Relaxed surfaces of Sr2AlNbO6 (Fm-3m)

Miller indices refer to the conventional cell with roughly a = 7.8 Å. A slab's termination, or an adsorbate's site, needn't be the most stable one. Unless it was free, the lattice is the bulk crystal's, which may come from another functional.

A (110) slab (6 Al, 6 Nb, 36 O and 12 Sr atoms), relaxed in r2SCAN+rVV10 with the first 24 atoms held:
60
Lattice="5.4924 0 0 0 7.7675 0 0 0 31.9288" pbc="T T F"
O 1.347 0 13.192
O 4.145 0 13.192
O 1.399 3.884 13.244
O 4.094 3.884 13.244
Nb 2.746 0 14.591
Sr 0 1.942 14.591
O 2.746 1.978 14.591
Al 2.746 3.884 14.591
Sr 0 5.826 14.591
O 2.746 5.789 14.591
O 1.399 3.884 15.939
O 4.094 3.884 15.939
O 1.347 0 15.99
O 4.145 0 15.99
Al 0 0 17.337
O 0 1.905 17.337
Sr 2.746 1.942 17.337
Nb 0 3.884 17.337
Sr 2.746 5.826 17.337
O 0 5.862 17.337
O 1.347 0 18.685
O 4.145 0 18.685
O 1.399 3.884 18.736
O 4.094 3.884 18.736
O 4.186 0 7.747
O 1.279 0 7.764
Nb 2.74 0 8.798
O 2.755 2.164 8.936
O 2.755 5.603 8.936
Sr 5.481 1.731 9.066
Sr 5.481 6.036 9.066
Al 2.667 3.884 9.41
O 1.108 3.884 10.217
O 1.371 0 10.493
O 4.138 0 10.491
O 3.953 3.884 10.587
Al 0.01 0 11.799
Sr 2.757 1.802 11.804
Sr 2.757 5.965 11.804
O 0.017 1.916 11.852
Nb 5.467 3.884 11.891
O 0.017 5.852 11.852
Nb 2.772 0 20.038
O 2.729 1.968 20.077
Sr 5.482 2.081 20.125
Al 2.736 3.884 20.13
Sr 5.482 5.686 20.125
O 2.729 5.799 20.077
O 4.286 0 21.342
O 1.375 3.884 21.436
O 4.101 3.884 21.438
O 1.638 0 21.712
Al 0.079 0 22.519
Sr 2.758 2.153 22.863
Sr 2.758 5.615 22.863
O 5.483 1.719 22.993
O 5.483 6.048 22.993
Nb 0.006 3.884 23.131
O 1.467 3.884 24.164
O 4.052 3.884 24.182
